Relaxed point defects in Ac3CsS2Sb2 (R-3m)

Each is one defect in a periodic cell, named by the atoms that it adds and removes. Nearby atoms may have rearranged, and its site needn't be the most stable one. Unless it was free, the lattice is the bulk crystal's, which may come from another functional.

Ac in place of one S atom (Ac22Cs7S13Sb14, charge +2, atomic moments summing to 0.9 μB), loosely relaxed in r2SCAN+rVV10:
56
Lattice="-11.6122 4.0226 0 -2.3224 12.0678 0 -2.3224 -1.3409 -15.8029" pbc="T T T"
Ac -11.615 6.74 -15.78
Ac -13.908 10.711 -15.773
Ac -9.316 10.71 -15.772
Sb -4.6 5.169 -13.851
Sb -7.157 1.393 -13.849
Sb -9.152 5.52 -13.838
Sb -13.94 5.273 -13.686
Sb -11.616 9.388 -13.716
Sb -6.897 9.427 -13.672
Sb -14.017 13.451 -13.684
Ac -11.108 4.302 -11.76
Ac -5.156 0.289 -11.735
Ac -6.959 4.031 -11.729
Ac -4.621 7.46 -11.747
Ac -13.846 7.898 -11.666
Ac -9.206 8.181 -11.661
Ac -4.67 10.729 -11.739
Ac -11.767 12.061 -11.671
S -9.18 2.674 -10.247
S -4.689 2.8 -10.24
S -7.032 6.617 -10.24
S -11.466 6.791 -10.226
S -13.913 10.544 -10.22
S -9.456 10.806 -10.205
Cs -13.885 13.356 -7.856
Cs -6.965 1.366 -7.789
Cs -2.319 1.4 -7.849
Cs -9.264 5.353 -7.794
Cs -4.669 5.357 -7.801
Cs -11.611 9.383 -7.8
Cs -7.038 9.365 -7.844
S -11.617 4.016 -5.459
S -6.96 4.04 -5.415
S -2.343 4.012 -5.433
S -4.639 8.038 -5.448
S -9.286 8.051 -5.417
S -11.605 12.073 -5.42
S -6.968 12.059 -5.434
Ac -4.642 10.71 -4.051
Ac -9.28 2.694 -4.034
Ac -4.66 2.674 -4.014
Ac -11.626 6.706 -4.039
Ac -6.957 6.722 -4.016
Ac -2.314 6.691 -4.024
Ac -9.29 10.73 -3.994
Sb -2.348 1.294 -1.995
Sb -9.31 5.409 -1.993
Sb -4.639 5.364 -1.958
Sb -11.623 9.376 -1.953
Sb -2.273 9.384 -1.999
Sb -6.949 9.386 -1.946
Sb -9.294 13.424 -1.943
Ac -11.608 4.023 -0.109
Ac -2.338 3.929 -0.041
Ac -7.03 4.084 -0.037
Ac -4.555 8.073 -0.048

Ac in place of one S atom (Ac22Cs7S13Sb14, charge +4, atomic moments summing to 0.2 μB), relaxed in r2SCAN+rVV10:
56
Lattice="-11.6122 4.0226 0 -2.3224 12.0678 0 -2.3224 -1.3409 -15.8029" pbc="T T T"
Sb -4.626 5.173 -13.853
Sb -7.147 1.402 -13.848
Sb -9.138 5.524 -13.839
Sb -13.936 5.334 -13.668
Sb -11.618 9.393 -13.712
Sb -6.939 9.405 -13.66
Sb -13.967 13.426 -13.649
Ac -4.661 10.742 -12.086
Ac -5.241 0.327 -11.693
Ac -6.96 4.029 -11.704
Ac -11.021 4.34 -11.737
Ac -4.635 7.379 -11.711
Ac -13.839 7.953 -11.642
Ac -9.26 8.16 -11.629
Ac -11.732 12.024 -11.639
S -9.191 2.655 -10.25
S -4.67 2.777 -10.245
S -7.032 6.637 -10.244
S -11.515 6.756 -10.207
S -13.919 10.591 -10.196
S -9.422 10.775 -10.18
Cs -2.332 1.382 -7.812
Cs -4.671 5.344 -7.758
Cs -9.262 5.358 -7.757
Cs -11.616 9.375 -7.752
Cs -7.015 9.365 -7.811
Cs -13.884 13.368 -7.812
Cs -6.976 1.369 -7.745
S -11.619 4.019 -5.453
S -6.961 4.04 -5.4
S -2.345 4.004 -5.422
S -4.631 8.04 -5.444
S -9.283 8.059 -5.407
S -11.609 12.074 -5.409
S -6.967 12.055 -5.431
Ac -4.639 10.711 -4.055
Ac -9.28 2.697 -4.04
Ac -4.662 2.666 -4.027
Ac -11.623 6.704 -4.048
Ac -6.955 6.726 -4.031
Ac -2.312 6.689 -4.04
Ac -9.287 10.733 -4.005
Sb -2.352 1.295 -1.992
Sb -9.308 5.415 -1.988
Sb -4.638 5.364 -1.96
Sb -2.266 9.384 -1.996
Sb -11.623 9.37 -1.943
Sb -6.944 9.389 -1.945
Sb -9.303 13.43 -1.934
Ac -11.608 4.025 -0.157
Ac -2.348 3.934 -0.082
Ac -7.018 4.095 -0.083
Ac -4.549 8.065 -0.095
Ac -9.272 8.098 -0.01
Ac -11.586 12.03 -0.008
Ac -7.013 12.058 -0.006

Ac in place of one S atom (Ac22Cs7S13Sb14, charge -2, atomic moments summing to 0.3 μB), relaxed in r2SCAN+rVV10:
56
Lattice="-11.6122 4.0226 0 -2.3224 12.0678 0 -2.3224 -1.3409 -15.8029" pbc="T T T"
Ac -9.325 2.693 -15.784
Ac -11.62 6.715 -15.788
Ac -13.937 10.74 -15.782
Ac -9.305 10.709 -15.798
Ac -4.649 10.725 -15.777
Sb -7.017 1.336 -13.813
Sb -4.633 5.285 -13.84
Sb -13.936 5.369 -13.811
Sb -9.228 5.422 -13.829
Sb -11.619 9.384 -13.791
Sb -6.966 9.399 -13.803
Sb -13.954 13.411 -13.785
Ac -11.46 4.125 -11.854
Ac -4.664 7.846 -11.875
Ac -4.747 0.069 -11.842
Ac -6.965 4.014 -11.781
Ac -13.896 7.985 -11.764
Ac -9.247 8.1 -11.758
Ac -11.661 12.072 -11.766
S -9.21 2.663 -10.298
S -4.673 2.752 -10.299
S -7.044 6.633 -10.289
S -11.557 6.803 -10.275
S -13.942 10.649 -10.3
S -9.41 10.755 -10.278
Ac -4.606 10.712 -9.693
Cs -6.843 1.313 -7.937
Cs -9.381 5.261 -7.945
Cs -4.695 5.493 -7.932
Cs -11.609 9.401 -7.892
Cs -2.338 1.726 -7.806
Cs -7.289 9.201 -7.801
Cs -13.575 13.225 -7.803
S -11.591 4.029 -5.479
S -6.959 4.023 -5.503
S -4.645 8.021 -5.467
S -6.971 12.075 -5.493
S -2.333 4.077 -5.445
S -9.33 8.011 -5.443
S -11.56 12.058 -5.437
Ac -4.644 10.719 -4.1
Ac -9.275 2.7 -4.015
Ac -4.666 2.681 -4.011
Ac -11.637 6.7 -3.998
Ac -6.967 6.691 -4.012
Ac -2.327 6.716 -3.983
Ac -9.281 10.723 -3.983
Sb -2.333 1.301 -2.022
Sb -9.295 5.373 -1.998
Sb -4.644 5.352 -1.999
Sb -11.61 9.385 -2.007
Sb -6.945 9.383 -2.024
Sb -2.307 9.408 -2.021
Sb -9.283 13.414 -2.002
Ac -2.32 3.979 -0.011
Ac -4.625 8.064 -0.022

Ac in place of one Sb atom (Ac22Cs7S14Sb13, charge +2, atomic moments summing to 0.7 μB), relaxed in r2SCAN+rVV10:
56
Lattice="-11.6122 4.0226 0 -2.3224 12.0678 0 -2.3224 -1.3409 -15.8029" pbc="T T T"
Ac -9.208 2.653 -15.788
Ac -4.644 2.661 -15.798
Ac -11.622 6.637 -15.799
Ac -7.171 10.516 -13.979
Sb -9.275 5.327 -13.806
Sb -4.675 5.374 -13.8
Sb -11.523 9.341 -13.815
Sb -13.927 13.365 -13.803
Sb -2.467 1.111 -13.723
Sb -6.849 1.153 -13.735
Ac -11.598 3.941 -11.751
Ac -6.974 4.026 -11.762
Ac -13.914 8.064 -11.795
Ac -11.578 12.029 -11.763
Ac -9.345 7.896 -11.666
Ac -4.61 8.021 -11.699
Ac -4.549 0.272 -11.095
S -9.212 10.64 -10.381
S -13.918 10.71 -10.352
S -9.253 2.634 -10.341
S -11.659 6.653 -10.329
S -6.958 6.679 -10.327
S -4.616 2.974 -10.16
S -4.572 10.691 -10.186
Cs -9.295 5.324 -7.911
Cs -4.6 5.459 -7.854
Cs -11.64 9.347 -7.912
Cs -6.958 9.318 -7.862
Cs -13.901 13.383 -7.898
Cs -9.336 13.414 -7.856
Cs -2.269 1.386 -7.808
S -11.674 4.042 -5.496
S -6.938 3.99 -5.534
S -9.321 7.994 -5.505
S -4.601 8.059 -5.491
S -11.628 12.024 -5.541
S -6.981 12.07 -5.481
S -2.312 3.97 -5.431
Ac -9.344 2.682 -4.202
Ac -6.911 6.692 -4.141
Ac -2.317 6.676 -4.057
Ac -9.327 10.685 -4.12
Ac -4.67 10.706 -4.053
Ac -4.657 2.683 -4.049
Ac -11.606 6.688 -4.026
Sb -9.14 5.357 -2.108
Sb -7.023 9.303 -2.073
Sb -2.296 9.342 -2.084
Sb -9.475 13.484 -2.15
Sb -4.638 5.375 -1.997
Sb -11.595 9.353 -1.99
Sb -2.326 1.249 -1.864
Ac -7.351 12.074 -0.389
Ac -11.295 4.013 -0.275
Ac -4.655 8.098 -0.042
Ac -11.667 12.03 -0.018

Ac in place of one Sb atom (Ac22Cs7S14Sb13, charge +4), relaxed in r2SCAN+rVV10:
56
Lattice="-11.6122 4.0226 0 -2.3224 12.0678 0 -2.3224 -1.3409 -15.8029" pbc="T T T"
Ac -9.248 2.756 -15.792
Sb -6.838 1.313 -13.79
Sb -13.88 5.405 -13.816
Sb -4.677 5.519 -13.828
Sb -13.83 13.389 -13.804
Sb -9.237 5.637 -13.705
Sb -11.321 9.324 -13.676
Ac -7.869 8.817 -13.131
Ac -11.649 3.915 -11.773
Ac -6.984 4.128 -11.799
Ac -14.025 8.08 -11.804
Ac -11.432 12.096 -11.769
Ac -4.289 8.005 -11.657
Ac -4.482 0.313 -11.638
Ac -9.997 7.67 -11.023
S -7.052 7.089 -10.723
S -8.975 10.47 -10.697
S -9.237 2.742 -10.363
S -4.679 10.659 -10.405
S -4.701 2.854 -10.286
S -13.724 10.704 -10.293
S -12.221 6.375 -10.04
Cs -6.973 1.352 -7.878
Cs -6.912 9.381 -7.914
Cs -13.905 13.467 -7.871
Cs -9.319 5.266 -7.796
Cs -4.596 5.408 -7.84
Cs -2.527 1.208 -7.719
Cs -11.674 9.388 -7.743
S -6.944 4.042 -5.509
S -2.297 4.044 -5.47
S -11.591 4.052 -5.473
S -9.257 8.056 -5.495
S -4.628 8.055 -5.47
S -11.584 12.094 -5.488
S -6.995 12.026 -5.43
Ac -9.281 2.72 -4.074
Ac -4.612 2.669 -4.112
Ac -6.958 6.712 -4.073
Ac -2.283 6.728 -4.076
Ac -9.294 10.726 -4.057
Ac -4.605 10.73 -4.056
Ac -11.576 6.724 -4.043
Sb -4.61 5.305 -2.056
Sb -2.264 1.372 -2.022
Sb -9.266 5.358 -1.954
Sb -11.577 9.417 -1.996
Sb -6.918 9.436 -1.958
Sb -2.243 9.406 -2.002
Sb -9.299 13.503 -2.032
Ac -4.558 7.908 -0.287
Ac -7.027 12.24 -0.245
Ac -2.251 4.029 -0.038
Ac -9.262 8.073 -0.043
Ac -2.321 12.046 0
Ac -11.546 12.075 -0.026

Ac in place of one Sb atom (Ac22Cs7S14Sb13, charge +6), loosely relaxed in r2SCAN+rVV10:
56
Lattice="-11.6122 4.0226 0 -2.3224 12.0678 0 -2.3224 -1.3409 -15.8029" pbc="T T T"
Ac -4.561 2.608 -15.756
Ac -11.57 6.714 -15.755
Ac -14.036 10.699 -15.774
Ac -9.244 2.711 -15.721
Ac -7.505 10.069 -14.738
Sb -6.769 0.971 -13.839
Sb -13.981 5.123 -13.767
Sb -4.644 5.346 -13.762
Sb -11.277 9.392 -13.83
Sb -13.91 13.347 -13.758
Sb -9.197 5.416 -13.746
Ac -13.849 8.006 -11.786
Ac -11.572 3.913 -11.692
Ac -6.936 4.01 -11.705
Ac -11.482 12.012 -11.695
Ac -4.441 7.896 -11.586
Ac -9.41 7.872 -11.479
Ac -4.537 0.217 -11.376
S -6.909 6.69 -10.374
S -9.129 10.631 -10.372
S -9.211 2.624 -10.345
S -11.668 6.611 -10.269
S -13.81 10.635 -10.333
S -4.64 10.619 -10.348
S -4.558 2.824 -10.247
Cs -9.277 5.379 -7.885
Cs -13.952 13.403 -7.901
Cs -9.311 13.385 -7.866
Cs -2.352 1.377 -7.826
Cs -4.593 5.403 -7.85
Cs -11.619 9.359 -7.831
Cs -6.93 9.354 -7.839
S -6.981 4.092 -5.502
S -11.8 4.151 -5.493
S -11.667 12.091 -5.468
S -2.343 4.006 -5.371
S -9.294 8.049 -5.388
S -4.58 8.08 -5.433
S -7.031 12.047 -5.4
Ac -9.471 2.815 -4.35
Ac -4.72 2.68 -4.164
Ac -6.884 6.764 -4.119
Ac -9.385 10.738 -4.096
Ac -2.313 6.692 -4.031
Ac -11.615 6.755 -4.004
Ac -4.69 10.73 -4.04
Sb -9.781 13.694 -2.243
Sb -9.086 5.461 -2.102
Sb -4.628 5.182 -2.021
Sb -11.581 9.381 -1.934
Sb -2.403 9.425 -1.923
Sb -6.874 9.495 -1.772
Sb -2.368 1.157 -1.74
Ac -7.712 12.408 -0.596
Ac -11.125 4.119 -0.258
Ac -4.583 7.691 -0.175

Ac in place of one Sb atom (Ac22Cs7S14Sb13, charge +3, atomic moments summing to 0.3 μB), loosely relaxed in r2SCAN+rVV10:
56
Lattice="-11.6122 4.0226 0 -2.3224 12.0678 0 -2.3224 -1.3409 -15.8029" pbc="T T T"
Ac -9.252 2.764 -15.787
Ac -4.687 10.689 -15.766
Sb -6.876 1.364 -13.799
Sb -13.859 5.394 -13.811
Sb -4.646 5.457 -13.824
Sb -13.835 13.394 -13.811
Sb -9.233 5.629 -13.702
Sb -11.342 9.342 -13.691
Ac -7.869 8.838 -13.113
Ac -11.635 3.923 -11.776
Ac -6.972 4.111 -11.805
Ac -14.026 8.076 -11.802
Ac -11.437 12.102 -11.781
Ac -4.498 0.286 -11.679
Ac -4.315 8.003 -11.699
Ac -9.992 7.681 -11.057
S -7.057 7.079 -10.723
S -8.989 10.483 -10.672
S -4.681 10.662 -10.407
S -9.232 2.731 -10.336
S -4.691 2.823 -10.273
S -13.739 10.722 -10.305
S -12.194 6.379 -10.023
Cs -6.971 1.345 -7.888
Cs -4.605 5.41 -7.862
Cs -6.916 9.38 -7.937
Cs -13.907 13.464 -7.882
Cs -9.321 5.268 -7.815
Cs -11.674 9.389 -7.762
Cs -2.532 1.205 -7.735
S -11.588 4.048 -5.48
S -6.943 4.048 -5.519
S -2.298 4.049 -5.486
S -9.253 8.06 -5.5
S -4.629 8.053 -5.471
S -11.579 12.088 -5.495
S -6.994 12.025 -5.431
Ac -9.276 2.724 -4.064
Ac -4.612 2.679 -4.104
Ac -2.282 6.727 -4.067
Ac -11.578 6.726 -4.04
Ac -6.959 6.712 -4.049
Ac -9.29 10.728 -4.044
Ac -4.605 10.733 -4.046
Sb -2.263 1.371 -2.038
Sb -4.601 5.309 -2.049
Sb -9.289 5.361 -1.952
Sb -11.58 9.415 -1.998
Sb -2.234 9.407 -2.014
Sb -9.291 13.499 -2.025
Sb -6.908 9.437 -1.943
Ac -4.532 7.918 -0.253
Ac -7 12.256 -0.208
Ac -2.249 4.026 -0.019
Ac -9.259 8.073 -0.027
Ac -11.548 12.07 -0.018

Ac in place of one Sb atom (Ac22Cs7S14Sb13, charge +1, atomic moments summing to 0.3 μB), relaxed in r2SCAN+rVV10:
56
Lattice="-11.6122 4.0226 0 -2.3224 12.0678 0 -2.3224 -1.3409 -15.8029" pbc="T T T"
Ac -9.215 2.64 -15.768
Ac -11.625 6.655 -15.799
Ac -6.983 10.472 -14.065
Sb -9.278 5.344 -13.803
Sb -4.701 5.393 -13.795
Sb -11.562 9.35 -13.805
Sb -13.954 13.353 -13.79
Sb -6.81 1.107 -13.729
Sb -2.463 1.131 -13.75
Ac -11.619 3.945 -11.777
Ac -6.986 4.022 -11.773
Ac -13.921 8.037 -11.807
Ac -11.587 12.025 -11.769
Ac -9.338 7.954 -11.681
Ac -4.619 8.002 -11.681
Ac -4.634 0.244 -11.127
S -9.282 2.647 -10.347
S -11.647 6.659 -10.337
S -6.983 6.676 -10.309
S -13.931 10.698 -10.346
S -9.28 10.657 -10.28
S -4.642 2.943 -10.168
S -4.631 10.688 -10.224
Cs -9.298 5.329 -7.902
Cs -11.651 9.341 -7.892
Cs -6.975 9.328 -7.853
Cs -13.905 13.404 -7.901
Cs -2.284 1.373 -7.817
Cs -4.608 5.423 -7.848
Cs -9.347 13.429 -7.836
S -11.611 12.028 -5.557
S -11.658 4.039 -5.503
S -6.917 3.982 -5.54
S -2.302 3.963 -5.455
S -9.304 7.995 -5.518
S -4.583 8.062 -5.521
S -6.965 12.066 -5.495
Ac -9.341 2.685 -4.166
Ac -6.903 6.704 -4.136
Ac -2.313 6.68 -4.051
Ac -9.331 10.689 -4.106
Ac -4.65 2.683 -4.029
Ac -11.608 6.698 -4.018
Ac -4.67 10.712 -4.03
Sb -9.112 5.375 -2.113
Sb -7.016 9.316 -2.083
Sb -2.291 9.331 -2.087
Sb -9.442 13.463 -2.125
Sb -4.634 5.38 -1.993
Sb -11.594 9.355 -1.997
Sb -2.305 1.269 -1.871
Ac -11.266 4.016 -0.295
Ac -7.308 12.057 -0.334
Ac -4.668 8.109 -0.055
Ac -2.318 4.021 -0.001
Ac -11.669 12.03 -0.011

Ac in place of one Sb atom (Ac22Cs7S14Sb13, charge +5, atomic moments summing to 0.3 μB), relaxed in r2SCAN+rVV10:
56
Lattice="-11.6122 4.0226 0 -2.3224 12.0678 0 -2.3224 -1.3409 -15.8029" pbc="T T T"
Ac -9.25 2.757 -15.785
Sb -6.836 1.314 -13.792
Sb -13.902 5.372 -13.811
Sb -4.693 5.537 -13.819
Sb -13.854 13.383 -13.799
Sb -9.237 5.664 -13.701
Sb -11.299 9.31 -13.672
Ac -7.854 8.813 -13.16
Ac -11.66 3.902 -11.766
Ac -6.993 4.135 -11.791
Ac -14.024 8.08 -11.807
Ac -11.42 12.093 -11.765
Ac -4.503 0.365 -11.599
Ac -4.25 7.968 -11.61
Ac -10.014 7.656 -11.044
S -7.063 7.116 -10.767
S -8.948 10.443 -10.756
S -4.714 10.648 -10.455
S -9.241 2.736 -10.378
S -4.7 2.892 -10.268
S -13.691 10.68 -10.285
S -12.218 6.381 -10.041
Cs -6.976 1.362 -7.861
Cs -6.914 9.388 -7.905
Cs -13.908 13.469 -7.859
Cs -9.317 5.267 -7.788
Cs -4.584 5.409 -7.816
Cs -2.52 1.21 -7.703
Cs -11.667 9.381 -7.729
S -6.946 4.045 -5.497
S -2.296 4.037 -5.459
S -11.596 4.055 -5.466
S -9.255 8.055 -5.483
S -4.621 8.058 -5.462
S -11.585 12.094 -5.478
S -6.997 12.02 -5.422
Ac -9.287 2.719 -4.087
Ac -4.615 2.662 -4.125
Ac -6.949 6.719 -4.087
Ac -2.28 6.722 -4.08
Ac -9.297 10.723 -4.059
Ac -4.608 10.73 -4.056
Ac -11.578 6.728 -4.047
Sb -4.617 5.283 -2.06
Sb -2.269 1.362 -2.003
Sb -9.243 5.371 -1.966
Sb -11.579 9.419 -1.99
Sb -2.252 9.401 -1.987
Sb -9.317 13.514 -2.029
Sb -6.913 9.444 -1.928
Ac -4.566 7.865 -0.31
Ac -7.062 12.26 -0.261
Ac -11.542 4.035 -0.068
Ac -2.246 4.03 -0.041
Ac -9.271 8.08 -0.046
Ac -11.553 12.068 -0.028

Ac in place of one Cs atom (Ac22Cs6S14Sb14, charge +2), relaxed in r2SCAN+rVV10:
56
Lattice="-11.6122 4.0226 0 -2.3224 12.0678 0 -2.3224 -1.3409 -15.8029" pbc="T T T"
Sb -6.967 1.328 -13.761
Sb -13.935 5.335 -13.778
Sb -9.284 5.362 -13.751
Sb -4.664 5.372 -13.778
Sb -11.59 9.396 -13.775
Sb -6.963 9.385 -13.767
Sb -13.946 13.412 -13.762
Ac -6.948 3.974 -11.767
Ac -11.584 4.053 -11.761
Ac -13.931 8.045 -11.769
Ac -11.657 12.07 -11.769
Ac -4.661 8.043 -11.702
Ac -9.279 8.055 -11.703
Ac -6.957 12.053 -11.704
S -9.288 2.679 -10.363
S -4.649 2.686 -10.335
S -11.61 6.688 -10.335
S -13.923 10.735 -10.336
S -6.966 7.017 -9.96
S -9.022 10.574 -9.967
S -4.906 10.574 -9.963
Cs -7.009 1.404 -7.903
Cs -2.29 1.413 -7.904
Cs -9.318 5.292 -7.906
Cs -4.597 5.296 -7.907
Cs -11.684 9.378 -7.913
Ac -6.948 9.383 -7.905
Cs -13.858 13.41 -7.904
S -9.015 8.203 -5.859
S -4.913 8.196 -5.856
S -6.968 11.752 -5.857
S -11.61 4.029 -5.48
S -6.954 4.015 -5.482
S -2.326 4.018 -5.462
S -11.622 12.053 -5.479
Ac -6.973 6.716 -4.114
Ac -2.276 6.691 -4.053
Ac -9.27 10.725 -4.113
Ac -4.655 10.712 -4.115
Ac -9.285 2.678 -4.048
Ac -4.658 2.724 -4.049
Ac -11.654 6.66 -4.046
Sb -2.333 1.328 -2.054
Sb -4.641 5.37 -2.054
Sb -11.602 9.378 -2.052
Sb -9.286 5.389 -2.036
Sb -6.967 9.38 -2.047
Sb -2.343 9.369 -2.041
Sb -9.263 13.394 -2.035
Ac -6.967 4.019 -0.01
Ac -2.319 4.018 0.002
Ac -4.656 8.049 -0.004
Ac -9.281 8.052 -0.009
Ac -11.609 12.066 -0.004
Ac -6.957 12.053 -0.003
Ac -2.327 12.057 0

S in place of one Sb atom (Ac48Cs16S33Sb31, charge +1), relaxed in r2SCAN+rVV10:
128
Lattice="-18.5795 0 0 -9.2898 -16.0903 0 -9.2898 5.3634 15.8029" pbc="T T T"
Ac -20.901 -12.067 -0.001
Ac -18.579 -8.046 -0.001
Ac -9.289 -7.998 0.032
Ac -11.57 -4.046 0.031
Ac -7.006 -4.045 0.029
Ac -18.579 0 0.005
Sb -27.869 -13.405 2.011
Sb -23.225 -13.409 2.012
Sb -18.579 -13.413 2.011
Sb -13.935 -13.408 2.012
Sb -20.906 -9.383 2.012
Sb -16.252 -9.383 2.011
Sb -11.597 -9.367 1.996
Sb -6.981 -9.367 1.996
Sb -18.578 -5.362 2.012
Sb -13.911 -5.36 1.995
S -9.292 -5.361 2.009
Sb -4.669 -5.36 1.996
Sb -11.604 -1.361 1.995
Sb -6.978 -1.362 1.996
Sb -20.905 -1.343 2.01
Sb -16.254 -1.343 2.011
Ac -27.869 -10.727 4.036
Ac -23.231 -10.721 4.037
Ac -18.579 -10.726 4.039
Ac -13.927 -10.72 4.038
Ac -20.91 -6.7 4.037
Ac -16.249 -6.701 4.037
Ac -11.578 -6.685 3.973
Ac -6.999 -6.685 3.975
Ac -23.224 -2.68 4.036
Ac -18.58 -2.679 4.047
Ac -13.936 -2.68 4.036
Ac -9.291 -2.721 3.972
Ac -20.9 1.34 4.046
Ac -16.259 1.34 4.047
Ac -11.611 1.333 4.038
Ac -6.968 1.333 4.038
S -23.294 -8.004 5.439
S -13.865 -8.003 5.438
S -9.289 -8.002 5.435
S -11.575 -4.045 5.435
S -7.006 -4.044 5.435
S -9.289 -0.08 5.437
S -25.552 -12.057 5.479
S -20.91 -12.071 5.472
S -16.249 -12.072 5.472
S -11.606 -12.057 5.479
S -18.58 -8.035 5.472
S -20.915 -4.023 5.479
S -16.245 -4.023 5.479
S -18.58 0.001 5.49
S -13.928 -0.01 5.479
S -4.651 -0.01 5.48
Cs -30.169 -9.369 7.892
Cs -25.566 -9.371 7.89
Cs -20.923 -9.374 7.897
Cs -16.235 -9.373 7.898
Cs -23.249 -5.354 7.89
Cs -13.912 -5.354 7.892
Cs -9.289 -5.364 7.886
Cs -18.579 -5.346 7.903
Cs -25.549 -1.367 7.891
Cs -11.607 -1.368 7.892
Cs -20.9 -1.339 7.905
Cs -16.258 -1.341 7.905
Cs -23.208 2.673 7.904
Cs -18.577 2.679 7.905
Cs -13.948 2.673 7.904
Cs -9.288 2.657 7.898
S -32.504 -10.732 10.327
S -27.868 -10.737 10.319
S -23.232 -10.733 10.327
S -30.19 -6.704 10.31
S -25.546 -6.705 10.309
S -20.9 -6.695 10.327
S -16.257 -6.694 10.327
S -27.868 -2.684 10.31
S -23.215 -2.678 10.318
S -18.578 -2.675 10.326
S -13.941 -2.678 10.319
S -25.536 1.336 10.326
S -20.894 1.337 10.326
S -16.261 1.337 10.326
S -11.619 1.335 10.328
S -18.578 -10.727 10.351
Ac -30.187 -12.071 11.766
Ac -25.549 -12.071 11.767
Ac -20.914 -12.076 11.778
Ac -16.243 -12.076 11.777
Ac -27.868 -8.047 11.755
Ac -23.227 -8.045 11.76
Ac -18.578 -8.03 11.778
Ac -13.931 -8.044 11.76
Ac -25.545 -4.024 11.755
Ac -20.9 -4.018 11.767
Ac -16.256 -4.019 11.767
Ac -11.612 -4.023 11.755
Ac -23.218 -0.003 11.766
Ac -18.578 0 11.765
Ac -13.937 -0.004 11.767
Ac -9.287 -0.005 11.759
Sb -30.191 -9.385 13.793
Sb -25.546 -9.386 13.793
Sb -20.903 -9.386 13.799
Sb -16.255 -9.385 13.799
Sb -27.869 -5.364 13.79
Sb -23.224 -5.365 13.793
Sb -13.933 -5.364 13.794
Sb -18.58 -5.323 13.826
Sb -25.546 -1.342 13.793
Sb -20.888 -1.334 13.818
Sb -16.269 -1.335 13.818
Sb -11.61 -1.342 13.793
Sb -23.19 2.661 13.823
Sb -18.579 2.668 13.818
Sb -13.968 2.661 13.826
Sb -9.289 2.679 13.798
Ac -27.869 -10.72 15.792
Ac -25.547 -6.704 15.801
Ac -20.901 -6.702 15.801
Ac -16.257 -6.701 15.801
Ac -23.229 -2.686 15.792
Ac -13.928 -2.684 15.793
Ac -25.543 1.341 15.8
Ac -11.613 1.34 15.801
Ac -23.222 5.361 15.8
Ac -13.936 5.361 15.801
